Relaxed crystal structures

ErRe2 (P63/mmc), relaxed in r2SCAN:
{"group": "P6_3/mmc", "cell": {"a": 5.373, "c": 8.743}, "sites": [["Er", "4f", "1/3", "2/3", 0.0621], ["Re", "2a", 0, 0, 0], ["Re", "6h", 0.8291, 0.6582, 0.25]]}

ErNiSi (Pnma), relaxed in r2SCAN:
{"group": "Pnma", "cell": {"a": 6.765, "b": 4.113, "c": 7.075}, "sites": [["Er", "4c", -0.0095, 0.25, 0.7026], ["Ni", "4c", 0.1865, 0.25, 0.0813], ["Si", "4c", 0.3072, 0.25, 0.4112]]}

Er2Au (Pnma), relaxed in r2SCAN:
{"group": "Pnma", "cell": {"a": 7.004, "b": 4.889, "c": 8.778}, "sites": [["Er", "4c", 0.8522, 0.25, 0.082], ["Er", "4c", 0.9882, 0.25, 0.6753], ["Au", "4c", 0.2571, 0.25, 0.097]]}

ErCu2Al3 (P6/mmm), relaxed in r2SCAN:
{"group": "P6/mmm", "cell": {"a": 5.275, "c": 4.024}, "sites": [["Er", "1a", 0, 0, 0], ["Cu", "2c", "1/3", "2/3", 0], ["Al", "3g", 0.5, 0, 0.5]]}

CaEr3Co7Si7 (P4/nmm), relaxed in r2SCAN:
{"group": "P4/nmm", "origin": 2, "cell": {"a": 3.835, "c": 36.552}, "sites": [["Er", "2c", 0.25, 0.25, 0.934], ["Er", "2c", 0.25, 0.25, 0.1977], ["Er", "2c", 0.25, 0.25, 0.6709], ["Ca", "2c", 0.25, 0.25, 0.4609], ["Co", "2a", 0.75, 0.25, 0], ["Co", "4f", 0.75, 0.25, 0.1317], ["Co", "4f", 0.75, 0.25, 0.2635], ["Co", "4f", 0.75, 0.25, 0.395], ["Si", "2c", 0.25, 0.25, 0.0321], ["Si", "2c", 0.25, 0.25, 0.0997], ["Si", "2c", 0.25, 0.25, 0.8361], ["Si", "2c", 0.25, 0.25, 0.7686], ["Si", "2c", 0.25, 0.25, 0.2956], ["Si", "2c", 0.25, 0.25, 0.3633], ["Si", "2c", 0.25, 0.25, 0.5724]]}

CaCoSi (P4/nmm), relaxed in r2SCAN:
{"group": "P4/nmm", "origin": 2, "cell": {"a": 3.864, "c": 7.689}, "sites": [["Ca", "2c", 0.25, 0.25, 0.3126], ["Co", "2a", 0.75, 0.25, 0], ["Si", "2c", 0.25, 0.25, 0.8485]]}

CaEr3Co7Si7 (P4/nmm), relaxed in PBEsol:
{"group": "P4/nmm", "origin": 2, "cell": {"a": 3.819, "c": 36.19}, "sites": [["Er", "2c", 0.25, 0.25, 0.9337], ["Er", "2c", 0.25, 0.25, 0.199], ["Er", "2c", 0.25, 0.25, 0.6687], ["Ca", "2c", 0.25, 0.25, 0.4631], ["Co", "2a", 0.75, 0.25, 0], ["Co", "4f", 0.75, 0.25, 0.1326], ["Co", "4f", 0.75, 0.25, 0.2652], ["Co", "4f", 0.75, 0.25, 0.3976], ["Si", "2c", 0.25, 0.25, 0.0324], ["Si", "2c", 0.25, 0.25, 0.1002], ["Si", "2c", 0.25, 0.25, 0.835], ["Si", "2c", 0.25, 0.25, 0.7673], ["Si", "2c", 0.25, 0.25, 0.2977], ["Si", "2c", 0.25, 0.25, 0.3655], ["Si", "2c", 0.25, 0.25, 0.569]]}

BaEr3Co7Si7 (P4/nmm), relaxed in r2SCAN:
{"group": "P4/nmm", "origin": 2, "cell": {"a": 3.84, "c": 39.188}, "sites": [["Er", "2c", 0.25, 0.25, 0.9385], ["Er", "2c", 0.25, 0.25, 0.1845], ["Er", "2c", 0.25, 0.25, 0.6935], ["Ba", "2c", 0.25, 0.25, 0.4444], ["Co", "2a", 0.75, 0.25, 0], ["Co", "4f", 0.75, 0.25, 0.1228], ["Co", "4f", 0.75, 0.25, 0.2458], ["Co", "4f", 0.75, 0.25, 0.3681], ["Si", "2c", 0.25, 0.25, 0.0299], ["Si", "2c", 0.25, 0.25, 0.093], ["Si", "2c", 0.25, 0.25, 0.8472], ["Si", "2c", 0.25, 0.25, 0.7843], ["Si", "2c", 0.25, 0.25, 0.2757], ["Si", "2c", 0.25, 0.25, 0.339], ["Si", "2c", 0.25, 0.25, 0.6023]]}

BaEr3Ir7Si7 (P4/nmm), relaxed in r2SCAN:
{"group": "P4/nmm", "origin": 2, "cell": {"a": 4.06, "c": 39.648}, "sites": [["Er", "2c", 0.25, 0.25, 0.9378], ["Er", "2c", 0.25, 0.25, 0.1864], ["Er", "2c", 0.25, 0.25, 0.6905], ["Ba", "2c", 0.25, 0.25, 0.446], ["Ir", "2a", 0.75, 0.25, 0], ["Ir", "4f", 0.75, 0.25, 0.1241], ["Ir", "4f", 0.75, 0.25, 0.2483], ["Ir", "4f", 0.75, 0.25, 0.3715], ["Si", "2c", 0.25, 0.25, 0.0319], ["Si", "2c", 0.25, 0.25, 0.0922], ["Si", "2c", 0.25, 0.25, 0.844], ["Si", "2c", 0.25, 0.25, 0.7838], ["Si", "2c", 0.25, 0.25, 0.2802], ["Si", "2c", 0.25, 0.25, 0.3408], ["Si", "2c", 0.25, 0.25, 0.5963]]}

BaCaCo2Si2 (Pmma), relaxed in r2SCAN:
{"group": "Pmma", "cell": {"a": 5.501, "b": 5.484, "c": 9.09}, "sites": [["Ba", "2e", 0.25, 0, 0.3244], ["Ca", "2f", 0.25, 0.5, 0.7348], ["Co", "4g", 0, 0.2483, 0], ["Si", "2f", 0.25, 0.5, 0.1226], ["Si", "2e", 0.25, 0, 0.8736]]}

BaCaEr6Co14Si14 (Pmma), relaxed in r2SCAN:
{"group": "Pmma", "cell": {"a": 5.428, "b": 5.425, "c": 38.056}, "sites": [["Ba", "2e", 0.25, 0, 0.4579], ["Ca", "2f", 0.25, 0.5, 0.5567], ["Er", "2e", 0.25, 0, 0.9368], ["Er", "2f", 0.25, 0.5, 0.0633], ["Er", "2e", 0.25, 0, 0.19], ["Er", "2f", 0.25, 0.5, 0.8101], ["Er", "2e", 0.25, 0, 0.6844], ["Er", "2f", 0.25, 0.5, 0.316], ["Co", "4g", 0, 0.2501, 0], ["Co", "8l", 0, 0.2498, 0.1265], ["Co", "8l", 0.0001, 0.2502, 0.2531], ["Co", "8l", -0.001, 0.2479, 0.3792], ["Si", "2e", 0.25, 0, 0.0308], ["Si", "2f", 0.25, 0.5, 0.9692], ["Si", "2e", 0.25, 0, 0.0957], ["Si", "2f", 0.25, 0.5, 0.9042], ["Si", "2e", 0.25, 0, 0.8426], ["Si", "2f", 0.25, 0.5, 0.1573], ["Si", "2e", 0.25, 0, 0.7778], ["Si", "2f", 0.25, 0.5, 0.2221], ["Si", "2e", 0.25, 0, 0.2839], ["Si", "2f", 0.25, 0.5, 0.7161], ["Si", "2e", 0.25, 0, 0.3489], ["Si", "2f", 0.25, 0.5, 0.6509], ["Si", "2e", 0.25, 0, 0.5891], ["Si", "2f", 0.25, 0.5, 0.409]]}

CaEr3Ir7Si7 (P4/nmm), relaxed in r2SCAN:
{"group": "P4/nmm", "origin": 2, "cell": {"a": 4.055, "c": 36.687}, "sites": [["Er", "2c", 0.25, 0.25, 0.9329], ["Er", "2c", 0.25, 0.25, 0.2015], ["Er", "2c", 0.25, 0.25, 0.6648], ["Ca", "2c", 0.25, 0.25, 0.4663], ["Ir", "2a", 0.75, 0.25, 0], ["Ir", "4f", 0.75, 0.25, 0.1342], ["Ir", "4f", 0.75, 0.25, 0.2684], ["Ir", "4f", 0.75, 0.25, 0.402], ["Si", "2c", 0.25, 0.25, 0.0346], ["Si", "2c", 0.25, 0.25, 0.0997], ["Si", "2c", 0.25, 0.25, 0.8313], ["Si", "2c", 0.25, 0.25, 0.7662], ["Si", "2c", 0.25, 0.25, 0.303], ["Si", "2c", 0.25, 0.25, 0.3684], ["Si", "2c", 0.25, 0.25, 0.5614]]}

SrCaEr6Ir14Si14 (P4mm), relaxed in r2SCAN:
{"group": "P4mm", "cell": {"a": 4.056, "c": 37.363}, "sites": [["Ca", "1a", 0, 0, 0.458], ["Sr", "1b", 0.5, 0.5, 0.5343], ["Er", "1a", 0, 0, 0.934], ["Er", "1a", 0, 0, 0.1978], ["Er", "1a", 0, 0, 0.6709], ["Er", "1b", 0.5, 0.5, 0.0659], ["Er", "1b", 0.5, 0.5, 0.8021], ["Er", "1b", 0.5, 0.5, 0.3292], ["Ir", "2c", 0.5, 0, 0], ["Ir", "2c", 0.5, 0, 0.1318], ["Ir", "2c", 0.5, 0, 0.2635], ["Ir", "2c", 0.5, 0, 0.3947], ["Ir", "2c", 0.5, 0, 0.8682], ["Ir", "2c", 0.5, 0, 0.7364], ["Ir", "2c", 0.5, 0, 0.6053], ["Si", "1a", 0, 0, 0.0339], ["Si", "1a", 0, 0, 0.0978], ["Si", "1a", 0, 0, 0.8343], ["Si", "1a", 0, 0, 0.7703], ["Si", "1a", 0, 0, 0.2975], ["Si", "1a", 0, 0, 0.3616], ["Si", "1a", 0, 0, 0.5705], ["Si", "1b", 0.5, 0.5, 0.966], ["Si", "1b", 0.5, 0.5, 0.9021], ["Si", "1b", 0.5, 0.5, 0.1656], ["Si", "1b", 0.5, 0.5, 0.2296], ["Si", "1b", 0.5, 0.5, 0.7024], ["Si", "1b", 0.5, 0.5, 0.6382], ["Si", "1b", 0.5, 0.5, 0.4304]]}

SrEr3Ir7Si7 (P4/nmm), relaxed in r2SCAN:
{"group": "P4/nmm", "origin": 2, "cell": {"a": 4.058, "c": 38.272}, "sites": [["Er", "2c", 0.25, 0.25, 0.9356], ["Er", "2c", 0.25, 0.25, 0.1931], ["Er", "2c", 0.25, 0.25, 0.6792], ["Sr", "2c", 0.25, 0.25, 0.4554], ["Ir", "2a", 0.75, 0.25, 0], ["Ir", "4f", 0.75, 0.25, 0.1286], ["Ir", "4f", 0.75, 0.25, 0.2572], ["Ir", "4f", 0.75, 0.25, 0.385], ["Si", "2c", 0.25, 0.25, 0.0331], ["Si", "2c", 0.25, 0.25, 0.0955], ["Si", "2c", 0.25, 0.25, 0.8384], ["Si", "2c", 0.25, 0.25, 0.776], ["Si", "2c", 0.25, 0.25, 0.2903], ["Si", "2c", 0.25, 0.25, 0.353], ["Si", "2c", 0.25, 0.25, 0.5813]]}

SrCaEr6Ir14Si14 (Pmm2), relaxed in r2SCAN:
{"group": "Pmm2", "cell": {"a": 4.07, "b": 4.055, "c": 36.801}, "sites": [["Er", "1a", 0, 0, 0], ["Si", "1d", 0.5, 0.5, 0.032], ["Ir", "1c", 0.5, 0, 0.0633], ["Ca", "1b", 0, 0.5, 0.0954], ["Si", "1c", 0.5, 0, 0.1288], ["Ir", "1a", 0, 0, 0.1647], ["Ir", "1d", 0.5, 0.5, 0.1653], ["Si", "1b", 0, 0.5, 0.1977], ["Er", "1c", 0.5, 0, 0.2315], ["Si", "1b", 0, 0.5, 0.2631], ["Ir", "1a", 0, 0, 0.2974], ["Ir", "1d", 0.5, 0.5, 0.2973], ["Si", "1c", 0.5, 0, 0.332], ["Er", "1b", 0, 0.5, 0.3641], ["Si", "1c", 0.5, 0, 0.3969], ["Ir", "1a", 0, 0, 0.4312], ["Ir", "1d", 0.5, 0.5, 0.4312], ["Si", "1b", 0, 0.5, 0.4655], ["Er", "1c", 0.5, 0, 0.498], ["Si", "1b", 0, 0.5, 0.5305], ["Ir", "1a", 0, 0, 0.5648], ["Ir", "1d", 0.5, 0.5, 0.5648], ["Si", "1c", 0.5, 0, 0.5992], ["Er", "1b", 0, 0.5, 0.632], ["Si", "1c", 0.5, 0, 0.664], ["Ir", "1a", 0, 0, 0.6986], ["Ir", "1d", 0.5, 0.5, 0.6987], ["Si", "1b", 0, 0.5, 0.733], ["Er", "1c", 0.5, 0, 0.7645], ["Si", "1b", 0, 0.5, 0.7984], ["Ir", "1a", 0, 0, 0.8312], ["Ir", "1d", 0.5, 0.5, 0.8307], ["Si", "1c", 0.5, 0, 0.8675], ["Sr", "1b", 0, 0.5, 0.9034], ["Ir", "1c", 0.5, 0, 0.9367], ["Si", "1d", 0.5, 0.5, 0.9691]]}

SrCaEr6Ir14Si14 (P4mm), relaxed in r2SCAN:
{"group": "P4mm", "cell": {"a": 4.065, "c": 36.676}, "sites": [["Ir", "2c", 0.5, 0, 0], ["Si", "1a", 0, 0, 0.0346], ["Er", "1b", 0.5, 0.5, 0.0664], ["Si", "1a", 0, 0, 0.0999], ["Ir", "2c", 0.5, 0, 0.1335], ["Si", "1b", 0.5, 0.5, 0.1681], ["Ca", "1a", 0, 0, 0.202], ["Si", "1b", 0.5, 0.5, 0.2361], ["Ir", "2c", 0.5, 0, 0.2706], ["Si", "1a", 0, 0, 0.3042], ["Er", "1b", 0.5, 0.5, 0.3385], ["Si", "1a", 0, 0, 0.3695], ["Ir", "2c", 0.5, 0, 0.4043], ["Si", "1b", 0.5, 0.5, 0.4421], ["Er", "1a", 0, 0, 0.4646], ["Er", "1b", 0.5, 0.5, 0.5281], ["Si", "1a", 0, 0, 0.5505], ["Ir", "2c", 0.5, 0, 0.5884], ["Si", "1b", 0.5, 0.5, 0.6232], ["Er", "1a", 0, 0, 0.654], ["Si", "1b", 0.5, 0.5, 0.6885], ["Ir", "2c", 0.5, 0, 0.722], ["Si", "1a", 0, 0, 0.7565], ["Sr", "1b", 0.5, 0.5, 0.7943], ["Si", "1a", 0, 0, 0.832], ["Ir", "2c", 0.5, 0, 0.8666], ["Si", "1b", 0.5, 0.5, 0.9001], ["Er", "1a", 0, 0, 0.9338], ["Si", "1b", 0.5, 0.5, 0.9655]]}
